Relaxed point defects in TeZnGeO6 (P42nm)

Each is one defect in a periodic cell, named by the atoms that it adds and removes. Nearby atoms may have rearranged, and its site needn't be the most stable one. Unless it was free, the lattice is the bulk crystal's, which may come from another functional.

O in place of one Zn atom (Ge10O61Te10Zn9, charge -2), loosely relaxed in r2SCAN:
90
Lattice="4.5713 0 -8.962 9.1427 4.5713 0 4.5713 -9.1427 0" pbc="T T T"
O 7.628 -5.731 -8.851
Te 13.725 -4.578 -8.89
Te 9.127 -4.545 -8.901
Te 9.156 -0.01 -8.941
Te 13.737 -0.025 -8.918
O 10.548 1.338 -8.884
O 10.639 -7.845 -8.824
O 12.332 -5.908 -8.812
O 10.545 -3.222 -8.823
O 15.116 -3.243 -8.799
O 7.811 -1.369 -8.834
O 12.346 -1.371 -8.836
Te 4.586 0.011 -8.778
O 15.126 1.305 -8.826
O 12.312 3.24 -8.8
O 8.398 -7.783 -7.729
O 14.62 -5.558 -7.49
O 10.045 -5.508 -7.522
O 8.265 -3.572 -7.487
O 12.816 -3.62 -7.491
O 5.558 -0.987 -7.53
O 14.596 -0.976 -7.494
O 10.094 -0.937 -7.524
O 12.797 0.901 -7.537
O 8.294 0.956 -7.519
Ge 11.396 2.216 -7.489
Ge 11.423 -6.879 -7.418
Ge 6.858 -2.273 -7.431
Ge 11.44 -2.285 -7.436
Ge 16.014 -2.255 -7.423
O 3.44 -0.29 -6.319
O 6.05 1.421 -5.953
O 10.607 1.396 -5.95
O 12.43 2.942 -6.026
O 12.286 -5.962 -5.946
O 7.659 -5.939 -5.921
Zn 9.143 -4.572 -5.905
Zn 13.742 -4.556 -5.89
O 6.05 -3.172 -5.941
O 10.608 -3.145 -5.935
O 15.153 -3.096 -5.93
O 7.715 -1.442 -5.936
O 12.27 -1.428 -5.934
Zn 9.136 -0.019 -5.929
Zn 13.732 -0.001 -5.907
Te 6.853 2.272 -4.461
Te 6.887 -6.859 -4.4
Te 6.833 -2.262 -4.424
Te 11.442 -2.29 -4.408
Te 11.42 2.251 -4.368
O 5.462 -5.529 -4.33
O 10.036 -5.503 -4.327
O 8.261 -3.596 -4.336
O 12.822 -3.632 -4.321
O 5.472 -0.971 -4.342
O 10.066 -0.934 -4.342
O 8.283 0.941 -4.348
O 12.822 0.898 -4.319
O 10.06 3.646 -4.325
O 8.294 -8.065 -4.238
O 12.353 -5.911 -3.05
O 5.934 -7.795 -3.003
O 7.719 -5.82 -2.989
Ge 9.13 -4.557 -2.951
O 5.977 -3.269 -3.018
O 10.524 -3.234 -3.012
O 3.206 -1.32 -3.008
O 7.786 -1.337 -3.021
O 12.346 -1.341 -3.005
Ge 4.6 0.011 -3.038
Ge 9.135 -0.017 -2.959
O 6.007 1.321 -3.029
O 10.519 1.319 -2.985
Ge 4.598 -4.585 -2.943
Ge 13.724 -4.568 -2.897
O 9.979 -5.43 -1.456
O 3.777 -3.666 -1.475
O 5.426 -0.861 -1.486
O 9.97 -0.898 -1.475
O 3.772 0.866 -1.48
O 8.329 0.856 -1.459
Zn 6.912 2.332 -1.463
Zn 6.871 -6.867 -1.424
O 5.386 -5.448 -1.435
O 8.332 -3.692 -1.438
O 12.9 -3.722 -1.429
Zn 6.859 -2.289 -1.443
Zn 11.48 -2.315 -1.406
Zn 2.28 -2.249 -1.41
O 9.962 3.704 -1.415

O in place of one Zn atom (Ge10O61Te10Zn9, charge -4), loosely relaxed in r2SCAN:
90
Lattice="4.5713 0 -8.962 9.1427 4.5713 0 4.5713 -9.1427 0" pbc="T T T"
O 7.532 -5.561 -8.871
Te 13.7 -4.569 -8.886
Te 9.122 -4.53 -8.899
Te 9.158 -0.017 -8.928
Te 13.751 -0.034 -8.9
O 10.534 1.319 -8.911
O 12.301 3.136 -8.929
O 10.634 -7.898 -8.789
O 12.309 -5.911 -8.82
O 10.554 -3.223 -8.817
O 15.079 -3.219 -8.793
O 7.855 -1.4 -8.818
O 12.369 -1.397 -8.813
O 15.145 1.283 -8.806
Te 4.502 -0.025 -8.654
O 8.421 -7.478 -7.993
O 10.06 -5.48 -7.519
O 14.592 -5.54 -7.529
O 8.303 -3.552 -7.454
O 12.791 -3.635 -7.467
O 5.633 -1.04 -7.528
O 10.1 -0.955 -7.523
O 8.277 0.941 -7.518
O 12.813 0.884 -7.542
Ge 11.392 2.217 -7.533
Ge 11.409 -6.896 -7.435
Ge 6.905 -2.289 -7.404
Ge 11.441 -2.291 -7.415
Ge 15.996 -2.233 -7.41
O 14.589 -0.981 -7.447
O 12.648 4.481 -6.862
O 12.4 3.178 -6.325
O 10.62 1.397 -6.092
O 12.275 -5.986 -5.955
O 6.027 1.425 -5.956
O 7.679 -5.969 -5.898
Zn 9.145 -4.584 -5.901
Zn 13.758 -4.602 -5.856
O 6.087 -3.193 -5.92
O 10.592 -3.134 -5.92
O 15.166 -3.14 -5.935
O 7.751 -1.434 -5.901
O 12.272 -1.433 -5.921
Zn 9.199 0.03 -5.93
Zn 13.708 0.026 -5.876
Te 6.845 2.258 -4.459
Te 6.893 -6.909 -4.392
Te 6.851 -2.265 -4.411
Te 11.44 -2.289 -4.388
O 8.212 -8.236 -4.311
O 5.516 -5.563 -4.32
O 10.041 -5.507 -4.34
O 8.266 -3.619 -4.329
O 12.783 -3.631 -4.309
O 5.455 -1.012 -4.324
O 10.083 -0.918 -4.335
O 12.919 0.836 -4.262
O 8.272 0.936 -4.349
Te 11.479 2.332 -4.343
O 9.958 3.711 -4.219
O 5.943 1.302 -3.063
O 5.918 -7.772 -2.966
O 7.783 -5.901 -2.992
O 12.291 -5.938 -3.038
O 6.045 -3.288 -2.99
O 10.494 -3.225 -2.997
O 12.354 -1.363 -2.977
O 7.812 -1.334 -3.021
Ge 4.569 -0.032 -3.005
Ge 4.636 -4.605 -2.931
Ge 9.136 -4.57 -2.948
Ge 9.168 0.007 -2.946
O 10.513 1.313 -2.939
Ge 13.692 -4.572 -2.832
O 3.237 -1.289 -2.802
O 9.962 -5.424 -1.454
O 3.83 -3.636 -1.474
O 9.959 -0.926 -1.457
O 5.477 -0.833 -1.458
Zn 6.847 2.262 -1.5
Zn 6.846 -6.919 -1.396
O 5.396 -5.465 -1.416
O 12.844 -3.751 -1.414
O 8.304 -3.704 -1.441
Zn 6.869 -2.263 -1.428
Zn 11.517 -2.299 -1.37
Zn 2.227 -2.24 -1.372
O 8.315 0.817 -1.447
O 3.798 0.895 -1.45
O 9.928 3.724 -1.341

O in place of one Zn atom (Ge10O61Te10Zn9, charge +1, atomic moments summing to 0.9 μB), loosely relaxed in r2SCAN:
90
Lattice="4.5713 0 -8.962 9.1427 4.5713 0 4.5713 -9.1427 0" pbc="T T T"
Te 9.131 -4.555 -8.925
Te 13.71 -4.562 -8.892
Te 9.151 0.01 -8.887
Te 13.712 -0.022 -8.919
O 15.098 1.333 -8.853
Te 9.126 -9.1 -8.845
O 10.522 -7.768 -8.807
O 7.764 -5.911 -8.838
O 12.353 -5.931 -8.812
O 10.501 -3.183 -8.848
O 15.066 -3.198 -8.825
O 7.806 -1.375 -8.835
O 12.323 -1.368 -8.848
O 10.519 1.372 -8.838
O 12.363 3.203 -8.821
O 5.577 -0.973 -7.566
O 8.2 -8.194 -7.495
O 10.086 -5.496 -7.546
O 14.656 -5.498 -7.498
O 8.231 -3.639 -7.505
O 12.778 -3.635 -7.498
Ge 6.884 -2.322 -7.479
O 10.087 -0.919 -7.496
O 14.633 -0.942 -7.518
O 8.238 0.931 -7.482
O 12.786 0.934 -7.524
Ge 11.44 2.297 -7.485
Ge 11.434 -6.863 -7.433
Ge 11.428 -2.299 -7.446
Ge 16.021 -2.305 -7.434
O 6.035 -3.167 -5.966
O 7.731 -1.465 -5.958
O 10.613 1.5 -5.95
O 7.678 -5.984 -5.941
O 12.286 -5.989 -5.945
Zn 9.229 -4.687 -5.944
Zn 13.73 -4.559 -5.905
O 10.575 -3.144 -5.948
O 15.13 -3.107 -5.934
O 12.255 -1.441 -5.944
Zn 9.176 0.003 -5.914
Zn 13.679 -0.013 -5.938
O 6.046 1.436 -5.942
O 12.302 3.128 -5.925
O 4.814 -0.46 -5.604
Te 7.008 -2.447 -4.485
O 5.359 -0.867 -4.539
Te 6.831 -6.828 -4.421
O 5.473 -5.443 -4.35
O 8.325 -3.73 -4.368
Te 11.425 -2.307 -4.427
O 8.266 0.925 -4.357
O 12.782 0.946 -4.352
Te 6.876 2.277 -4.436
Te 11.422 2.312 -4.389
O 8.169 -8.156 -4.277
O 10.072 -5.53 -4.32
O 12.79 -3.666 -4.336
O 10.045 -0.927 -4.347
O 10.073 3.673 -4.318
O 5.903 -3.139 -3.104
O 7.696 -1.323 -3.114
O 5.948 1.28 -3.056
O 5.883 -7.739 -3.01
O 7.76 -5.881 -3.013
O 12.367 -5.945 -3.023
Ge 4.528 -4.567 -2.976
O 10.498 -3.231 -3.025
O 3.266 -1.323 -3.027
O 12.337 -1.35 -3.037
Ge 9.151 0.007 -2.966
O 10.509 1.365 -3.013
Ge 9.186 -4.622 -2.922
Ge 13.707 -4.546 -2.916
Ge 4.418 0.19 -2.869
O 5.41 -5.372 -1.491
O 3.722 -3.692 -1.487
O 8.306 -3.724 -1.474
Zn 6.827 -2.263 -1.465
O 9.958 -0.878 -1.493
O 5.374 -0.789 -1.503
O 8.293 0.831 -1.479
Zn 6.809 -6.79 -1.425
O 9.997 -5.441 -1.437
O 12.854 -3.718 -1.441
Zn 2.262 -2.252 -1.428
Zn 11.421 -2.292 -1.43
O 3.671 0.927 -1.371
Zn 6.886 2.289 -1.445
O 9.982 3.754 -1.429

O in place of one Zn atom (Ge10O61Te10Zn9, charge -1, atomic moments summing to 0.9 μB), loosely relaxed in r2SCAN:
90
Lattice="4.5713 0 -8.962 9.1427 4.5713 0 4.5713 -9.1427 0" pbc="T T T"
Te 9.132 -4.551 -8.904
Te 13.713 -4.564 -8.906
Te 9.153 -0.015 -8.939
Te 13.724 -0.011 -8.907
O 10.512 1.37 -8.895
O 10.556 -7.754 -8.838
O 12.355 -5.927 -8.815
O 7.71 -5.839 -8.843
O 10.511 -3.189 -8.817
O 15.061 -3.192 -8.821
O 7.868 -1.424 -8.836
O 12.356 -1.375 -8.829
Te 4.602 0.026 -8.843
O 15.094 1.335 -8.82
O 12.366 3.216 -8.792
O 8.249 -8.038 -7.627
O 5.659 -0.911 -7.619
O 10.062 -5.491 -7.515
O 14.659 -5.509 -7.511
O 8.221 -3.624 -7.49
O 12.788 -3.635 -7.498
O 10.118 -0.887 -7.509
O 14.623 -0.942 -7.493
O 8.254 0.933 -7.528
O 12.768 0.922 -7.515
Ge 11.381 2.233 -7.53
Ge 11.421 -6.868 -7.421
Ge 6.868 -2.279 -7.431
Ge 11.434 -2.276 -7.433
Ge 16.011 -2.271 -7.437
O 4.012 -0.523 -6.062
O 6.031 1.439 -5.957
O 12.266 3.077 -5.981
O 7.668 -5.971 -5.935
O 12.309 -5.988 -5.95
Zn 9.141 -4.578 -5.912
Zn 13.724 -4.559 -5.903
O 5.999 -3.118 -5.943
O 10.586 -3.12 -5.94
O 15.178 -3.147 -5.94
O 7.733 -1.46 -5.936
O 12.283 -1.432 -5.937
Zn 9.125 0.006 -5.928
Zn 13.729 0.003 -5.911
O 10.622 1.481 -5.938
Te 6.851 2.278 -4.464
Te 6.873 -6.861 -4.411
Te 6.848 -2.275 -4.421
Te 11.434 -2.278 -4.418
O 8.222 -8.143 -4.261
O 5.472 -5.502 -4.344
O 10.056 -5.48 -4.339
O 8.233 -3.637 -4.347
O 12.8 -3.645 -4.337
O 5.549 -0.94 -4.276
O 10.084 -0.891 -4.349
O 8.256 0.92 -4.341
O 12.783 0.918 -4.333
Te 11.385 2.24 -4.324
O 10.082 3.65 -4.328
O 12.371 -5.921 -3.056
O 5.897 -7.766 -3.012
O 7.751 -5.863 -3.005
Ge 9.133 -4.561 -2.958
O 5.949 -3.256 -3.022
O 10.497 -3.204 -3.024
O 3.222 -1.355 -3.022
O 7.829 -1.388 -3.012
O 12.359 -1.347 -3.016
Ge 4.603 0.027 -3.025
O 10.48 1.332 -2.957
O 5.963 1.368 -3.031
Ge 4.594 -4.582 -2.945
Ge 13.712 -4.554 -2.923
Ge 9.118 -0.032 -2.949
O 9.995 -5.406 -1.462
O 3.741 -3.7 -1.475
O 8.297 -3.713 -1.454
O 9.984 -0.866 -1.462
O 5.441 -0.837 -1.486
O 3.735 0.835 -1.478
O 8.297 0.841 -1.454
Zn 6.91 2.344 -1.472
O 9.988 3.735 -1.452
Zn 6.88 -6.854 -1.435
O 5.411 -5.422 -1.443
O 12.872 -3.73 -1.444
Zn 6.846 -2.287 -1.441
Zn 11.454 -2.303 -1.421
Zn 2.285 -2.25 -1.39

O in place of one Te atom (Ge10O61Te9Zn10, charge +2), loosely relaxed in r2SCAN:
90
Lattice="4.5713 0 -8.962 9.1427 4.5713 0 4.5713 -9.1427 0" pbc="T T T"
Te 9.17 -4.581 -8.875
Te 13.72 -4.544 -8.92
Te 9.132 -0.004 -8.906
Te 13.719 0.019 -8.891
O 7.785 -5.937 -8.823
O 12.364 -5.9 -8.802
O 10.527 -3.204 -8.82
O 15.081 -3.186 -8.836
O 7.759 -1.364 -8.826
O 12.332 -1.329 -8.812
O 10.507 1.334 -8.804
O 15.109 1.354 -8.816
O 12.089 3.317 -8.793
O 10.605 -7.764 -8.714
O 8.176 -8.117 -7.519
O 10.071 -5.491 -7.465
O 14.632 -5.495 -7.502
O 8.228 -3.631 -7.496
O 12.794 -3.6 -7.517
O 10.051 -0.951 -7.503
O 5.64 -0.934 -7.472
O 14.645 -0.935 -7.499
O 8.248 0.926 -7.481
O 12.822 0.96 -7.488
Ge 11.461 -6.838 -7.4
Ge 6.87 -2.282 -7.396
Ge 11.426 -2.267 -7.429
Ge 16.004 -2.278 -7.411
Ge 11.441 2.254 -7.418
Zn 4.561 0.001 -6.132
Zn 13.693 -4.551 -5.983
O 7.679 -5.968 -5.901
O 12.276 -5.994 -5.921
Zn 9.138 -4.544 -5.887
O 6.022 -3.146 -5.909
O 10.581 -3.116 -5.927
O 15.147 -3.134 -5.917
O 7.774 -1.478 -5.886
O 12.258 -1.408 -5.927
Zn 9.163 -0.012 -5.898
Zn 13.737 -0.019 -5.898
O 6.019 1.441 -5.924
O 10.614 1.417 -5.925
O 12.298 3.123 -5.945
O 8.248 -8.227 -4.375
Te 6.873 -6.87 -4.403
O 12.797 -3.635 -4.425
Te 6.855 -2.266 -4.4
Te 11.415 -2.26 -4.411
O 5.46 -0.918 -4.372
Te 6.839 2.277 -4.408
Te 11.467 2.272 -4.409
O 10.073 3.625 -4.436
O 5.49 -5.511 -4.321
O 10.039 -5.5 -4.325
O 8.232 -3.651 -4.304
O 10.07 -0.888 -4.299
O 8.238 0.938 -4.337
O 12.804 0.894 -4.307
Ge 13.719 -4.59 -3.167
O 5.916 -7.832 -3.021
O 7.76 -5.954 -2.968
O 12.359 -5.907 -3.04
O 5.933 -3.217 -3.005
O 10.554 -3.239 -2.999
O 12.392 -1.408 -2.984
O 3.174 -1.332 -2.991
O 7.77 -1.32 -3.001
Ge 4.567 0.003 -2.983
O 5.94 1.353 -2.989
O 10.49 1.405 -2.995
Ge 4.605 -4.6 -2.938
Ge 9.134 -4.575 -2.945
Ge 9.123 0.038 -2.935
O 9.965 -5.421 -1.472
O 12.936 -3.881 -1.494
O 3.768 -3.758 -1.451
O 8.304 -3.694 -1.468
O 5.39 -0.857 -1.47
O 9.965 -0.82 -1.46
O 3.713 0.85 -1.462
O 9.887 3.737 -1.525
Zn 6.843 -6.897 -1.362
O 5.439 -5.458 -1.43
Zn 2.348 -2.365 -1.394
Zn 6.862 -2.259 -1.422
Zn 11.381 -2.232 -1.405
O 8.302 0.905 -1.435
Zn 6.831 2.298 -1.394
O 13.638 -4.721 -0.663

O in place of one Te atom (Ge10O61Te9Zn10, charge -2, atomic moments summing to 1.8 μB), loosely relaxed in r2SCAN:
90
Lattice="4.5713 0 -8.962 9.1427 4.5713 0 4.5713 -9.1427 0" pbc="T T T"
Te 9.145 -4.563 -8.877
Te 13.725 -4.555 -8.902
Te 9.129 -0.01 -8.914
Te 13.724 -0.003 -8.886
O 7.746 -5.875 -8.827
O 12.368 -5.873 -8.815
O 10.515 -3.199 -8.822
O 15.055 -3.18 -8.83
O 7.801 -1.389 -8.835
O 12.342 -1.356 -8.821
O 10.495 1.303 -8.823
O 15.121 1.307 -8.833
O 10.615 -7.692 -8.747
O 12.25 3.115 -8.748
O 8.139 -8.1 -7.499
O 14.606 -5.499 -7.486
O 10.062 -5.439 -7.458
O 8.218 -3.606 -7.486
O 12.783 -3.592 -7.5
O 5.576 -1.047 -7.5
O 10.065 -0.962 -7.497
O 14.645 -0.96 -7.492
O 8.264 0.925 -7.477
O 12.808 0.871 -7.461
Ge 11.428 -6.858 -7.43
Ge 6.843 -2.278 -7.397
Ge 11.421 -2.273 -7.428
Ge 16.022 -2.289 -7.393
Ge 11.44 2.272 -7.437
Zn 4.567 -0.005 -6.248
Zn 13.708 -4.562 -5.971
O 12.256 -6.007 -5.932
O 7.658 -5.925 -5.878
Zn 9.121 -4.544 -5.886
O 6.063 -3.205 -5.874
O 10.574 -3.114 -5.913
O 15.112 -3.09 -5.885
O 7.757 -1.471 -5.881
O 12.26 -1.417 -5.914
Zn 9.143 -0.005 -5.913
Zn 13.754 -0.027 -5.888
O 6.009 1.421 -5.918
O 10.605 1.413 -5.93
O 12.291 3.115 -5.916
O 8.246 -8.214 -4.369
Te 6.881 -6.857 -4.398
O 12.785 -3.637 -4.408
Te 6.849 -2.272 -4.398
Te 11.417 -2.266 -4.404
O 5.471 -0.928 -4.363
Te 6.831 2.266 -4.42
Te 11.454 2.274 -4.423
O 10.062 3.629 -4.418
O 5.477 -5.502 -4.291
O 10.041 -5.497 -4.323
O 8.25 -3.626 -4.288
O 10.072 -0.896 -4.307
O 8.237 0.924 -4.331
O 12.797 0.896 -4.305
O 12.356 -5.919 -3.065
Ge 13.715 -4.579 -3.126
O 5.925 -7.812 -3.044
O 7.768 -5.928 -2.976
O 5.935 -3.216 -3
O 10.545 -3.233 -3
O 12.373 -1.389 -2.985
O 3.176 -1.333 -3.012
O 7.779 -1.331 -3.005
Ge 4.578 0.01 -2.991
O 5.946 1.351 -2.996
O 10.489 1.393 -3.001
Ge 4.589 -4.572 -2.921
Ge 9.132 -4.581 -2.932
Ge 9.133 0.015 -2.932
O 12.936 -3.804 -1.565
O 9.909 3.781 -1.564
O 9.993 -5.409 -1.466
O 3.739 -3.71 -1.453
O 8.31 -3.696 -1.462
O 5.399 -0.865 -1.484
O 9.98 -0.859 -1.459
O 3.726 0.839 -1.486
Zn 6.814 -6.917 -1.364
O 5.418 -5.413 -1.44
Zn 2.286 -2.276 -1.394
Zn 6.859 -2.266 -1.419
Zn 11.442 -2.294 -1.38
O 8.306 0.851 -1.45
Zn 6.908 2.34 -1.371
O 13.716 -4.574 -0.654

O in place of one Te atom (Ge10O61Te9Zn10, charge -4), loosely relaxed in r2SCAN:
90
Lattice="4.5713 0 -8.962 9.1427 4.5713 0 4.5713 -9.1427 0" pbc="T T T"
Te 9.136 -4.549 -8.875
Te 13.744 -4.542 -8.904
O 15.016 -3.138 -8.851
O 7.833 -1.417 -8.859
Te 9.116 -0.021 -8.921
Te 13.737 -0.012 -8.889
O 7.752 -5.856 -8.829
O 12.411 -5.86 -8.823
O 10.506 -3.177 -8.827
O 12.355 -1.371 -8.824
O 10.461 1.289 -8.833
O 15.124 1.287 -8.843
O 12.264 3.022 -8.755
O 10.591 -7.581 -8.723
O 8.066 -8.122 -7.471
O 14.622 -5.472 -7.473
O 8.2 -3.587 -7.488
O 12.773 -3.588 -7.494
O 5.622 -1.043 -7.47
O 10.076 -0.964 -7.491
O 14.665 -0.968 -7.491
O 8.254 0.902 -7.468
Ge 11.439 -6.848 -7.431
O 10.073 -5.363 -7.436
Ge 6.823 -2.251 -7.393
Ge 11.423 -2.272 -7.425
Ge 16.038 -2.313 -7.378
O 12.805 0.811 -7.445
Ge 11.451 2.275 -7.446
Zn 4.568 0.002 -6.332
Zn 13.713 -4.553 -5.966
O 12.268 -6.009 -5.931
Zn 9.094 -4.516 -5.885
O 10.569 -3.105 -5.906
O 12.272 -1.422 -5.906
Zn 9.141 -0.006 -5.915
Zn 13.779 -0.045 -5.884
O 5.997 1.433 -5.911
O 10.6 1.411 -5.936
O 12.303 3.099 -5.908
O 7.647 -5.906 -5.849
O 6.08 -3.224 -5.847
O 15.064 -3.046 -5.846
O 7.799 -1.502 -5.849
O 8.241 -8.214 -4.368
Te 6.882 -6.851 -4.384
O 12.774 -3.648 -4.405
Te 6.851 -2.27 -4.391
Te 11.423 -2.269 -4.402
O 5.487 -0.921 -4.364
Te 6.821 2.26 -4.426
Te 11.453 2.273 -4.428
O 10.062 3.629 -4.423
O 5.481 -5.487 -4.265
O 10.036 -5.489 -4.327
O 8.243 -3.634 -4.272
O 10.084 -0.893 -4.309
O 8.23 0.909 -4.328
O 12.794 0.892 -4.311
O 12.342 -5.938 -3.089
Ge 13.712 -4.587 -3.102
O 5.929 -7.807 -3.043
O 7.775 -5.934 -2.957
O 5.929 -3.202 -2.993
O 10.533 -3.219 -3.007
O 12.374 -1.38 -2.99
O 3.188 -1.347 -3.024
O 7.792 -1.342 -3
Ge 4.576 0.005 -2.999
O 5.937 1.353 -2.994
O 10.491 1.378 -3.017
Ge 4.579 -4.553 -2.913
Ge 9.133 -4.583 -2.928
Ge 9.144 0.001 -2.929
O 12.91 -3.808 -1.623
O 9.876 3.711 -1.628
O 10.015 -5.391 -1.478
O 3.721 -3.691 -1.454
O 8.307 -3.695 -1.469
O 5.406 -0.864 -1.498
O 10.001 -0.873 -1.464
O 3.708 0.82 -1.5
O 8.301 0.822 -1.459
Zn 6.782 -6.94 -1.35
O 5.425 -5.379 -1.444
Zn 6.862 -2.266 -1.418
Zn 11.503 -2.328 -1.371
Zn 2.23 -2.238 -1.393
Zn 6.923 2.344 -1.371
O 13.74 -4.566 -0.675

O in place of one Te atom (Ge10O61Te9Zn10, charge +1, atomic moments summing to 4.2 μB), loosely relaxed in r2SCAN:
90
Lattice="4.5713 0 -8.962 9.1427 4.5713 0 4.5713 -9.1427 0" pbc="T T T"
Te 9.168 -4.585 -8.899
Te 13.745 -4.528 -8.919
Te 9.11 -0.039 -8.912
Te 13.698 0.015 -8.899
O 7.775 -5.914 -8.822
O 12.403 -5.88 -8.8
O 10.529 -3.221 -8.816
O 15.137 -3.201 -8.819
O 7.72 -1.368 -8.813
O 12.32 -1.331 -8.814
O 10.459 1.308 -8.797
O 15.092 1.338 -8.817
O 10.645 -7.726 -8.68
O 12.205 3.163 -8.671
O 8.181 -8.093 -7.471
O 10.063 -5.526 -7.495
O 14.682 -5.478 -7.524
O 8.238 -3.645 -7.497
O 12.811 -3.584 -7.523
O 5.539 -1.06 -7.469
O 10.032 -0.966 -7.501
O 14.624 -0.929 -7.5
O 8.184 0.906 -7.505
O 12.807 0.958 -7.495
Ge 11.514 -6.777 -7.377
Ge 6.885 -2.345 -7.395
Ge 11.418 -2.27 -7.43
Ge 15.986 -2.227 -7.403
Ge 11.351 2.19 -7.375
Zn 4.575 -0.009 -6.067
Zn 13.738 -4.523 -5.997
O 7.692 -5.951 -5.91
O 12.306 -5.98 -5.901
Zn 9.15 -4.549 -5.89
O 6.038 -3.186 -5.899
O 10.581 -3.119 -5.933
O 15.138 -3.081 -5.919
O 7.733 -1.485 -5.904
O 12.245 -1.398 -5.935
Zn 9.109 -0.036 -5.904
Zn 13.726 -0.016 -5.89
O 10.554 1.383 -5.899
O 6.033 1.459 -5.926
O 12.271 3.079 -5.925
O 8.244 -8.228 -4.369
Te 6.885 -6.85 -4.408
O 12.79 -3.619 -4.443
Te 6.85 -2.286 -4.391
Te 11.412 -2.254 -4.417
O 5.46 -0.934 -4.361
Te 6.839 2.276 -4.4
Te 11.45 2.263 -4.405
O 10.075 3.635 -4.448
O 5.494 -5.502 -4.314
O 10.058 -5.489 -4.329
O 8.252 -3.628 -4.306
O 10.059 -0.895 -4.303
O 8.22 0.926 -4.329
O 12.792 0.888 -4.302
Ge 13.716 -4.569 -3.195
O 5.934 -7.814 -3.044
O 7.797 -5.928 -2.993
O 12.362 -5.907 -3.039
O 5.934 -3.229 -2.998
O 10.561 -3.234 -3.004
O 12.386 -1.398 -2.994
O 3.163 -1.336 -2.994
O 7.765 -1.326 -3.004
Ge 4.565 -0.004 -2.977
O 5.925 1.352 -2.99
O 10.47 1.404 -2.992
Ge 4.601 -4.597 -2.933
Ge 9.153 -4.563 -2.949
Ge 9.114 0.024 -2.939
O 12.968 -3.787 -1.567
O 9.896 3.78 -1.57
O 10.02 -5.395 -1.46
O 3.754 -3.743 -1.453
O 8.329 -3.688 -1.467
O 5.379 -0.875 -1.472
O 9.958 -0.832 -1.456
O 3.696 0.824 -1.462
Zn 6.881 -6.868 -1.394
O 5.434 -5.459 -1.439
Zn 2.322 -2.345 -1.396
Zn 6.859 -2.27 -1.421
Zn 11.396 -2.229 -1.405
O 8.289 0.892 -1.441
Zn 6.841 2.294 -1.383
O 13.717 -4.58 -0.725

O in place of one Te atom (Ge10O61Te9Zn10, charge -1, atomic moments summing to 0.8 μB), loosely relaxed in r2SCAN:
90
Lattice="4.5713 0 -8.962 9.1427 4.5713 0 4.5713 -9.1427 0" pbc="T T T"
Te 9.167 -4.58 -8.877
Te 13.725 -4.557 -8.905
Te 9.125 -0.012 -8.91
Te 13.704 0.015 -8.883
O 7.769 -5.908 -8.815
O 12.365 -5.885 -8.818
O 10.513 -3.194 -8.826
O 15.089 -3.194 -8.817
O 7.77 -1.382 -8.82
O 12.335 -1.345 -8.821
O 10.49 1.311 -8.82
O 15.103 1.338 -8.818
O 10.528 -7.663 -8.704
O 12.264 3.138 -8.726
O 8.162 -8.119 -7.531
O 14.593 -5.501 -7.484
O 8.223 -3.63 -7.488
O 12.784 -3.588 -7.512
O 5.572 -1.028 -7.518
O 10.056 -0.96 -7.496
O 14.639 -0.943 -7.495
O 8.245 0.918 -7.483
O 12.802 0.882 -7.456
Ge 11.432 -6.86 -7.429
O 10.082 -5.421 -7.444
Ge 6.882 -2.318 -7.399
Ge 11.418 -2.269 -7.431
Ge 15.993 -2.254 -7.401
Ge 11.436 2.276 -7.44
Zn 4.575 -0.002 -6.156
Zn 13.691 -4.556 -5.983
O 12.251 -6.014 -5.925
O 7.679 -5.947 -5.899
Zn 9.134 -4.543 -5.88
O 6.047 -3.185 -5.895
O 10.573 -3.107 -5.915
O 15.147 -3.111 -5.91
O 7.738 -1.458 -5.901
O 12.259 -1.417 -5.918
Zn 9.144 0.005 -5.913
Zn 13.742 -0.025 -5.887
O 6.003 1.417 -5.914
O 10.612 1.418 -5.933
O 12.301 3.122 -5.92
O 8.248 -8.218 -4.364
Te 6.888 -6.858 -4.401
O 12.787 -3.629 -4.421
Te 6.847 -2.271 -4.402
Te 11.414 -2.259 -4.406
O 5.472 -0.925 -4.359
Te 6.825 2.261 -4.413
Te 11.464 2.276 -4.426
O 10.067 3.629 -4.438
O 5.486 -5.508 -4.305
O 10.041 -5.497 -4.318
O 8.246 -3.627 -4.296
O 10.068 -0.892 -4.305
O 8.234 0.926 -4.332
O 12.799 0.892 -4.304
Ge 13.716 -4.583 -3.162
O 5.923 -7.82 -3.051
O 12.36 -5.911 -3.065
O 7.768 -5.934 -2.977
O 5.935 -3.218 -3.006
O 10.551 -3.233 -2.998
O 12.381 -1.396 -2.982
O 3.177 -1.335 -3.008
O 7.778 -1.33 -3.009
Ge 4.577 0.01 -2.978
O 5.943 1.353 -2.984
O 10.489 1.399 -3.005
Ge 4.595 -4.58 -2.925
Ge 9.133 -4.582 -2.93
Ge 9.13 0.024 -2.935
O 12.969 -3.819 -1.552
O 9.919 3.764 -1.581
O 9.998 -5.408 -1.463
O 8.317 -3.691 -1.461
O 5.39 -0.867 -1.477
O 3.706 0.833 -1.473
O 8.302 0.866 -1.451
O 5.432 -5.422 -1.447
O 3.745 -3.734 -1.444
Zn 2.315 -2.314 -1.399
Zn 6.86 -2.266 -1.421
Zn 11.413 -2.265 -1.388
O 9.974 -0.837 -1.449
Zn 6.912 2.358 -1.357
Zn 6.789 -6.942 -1.343
O 13.738 -4.609 -0.688
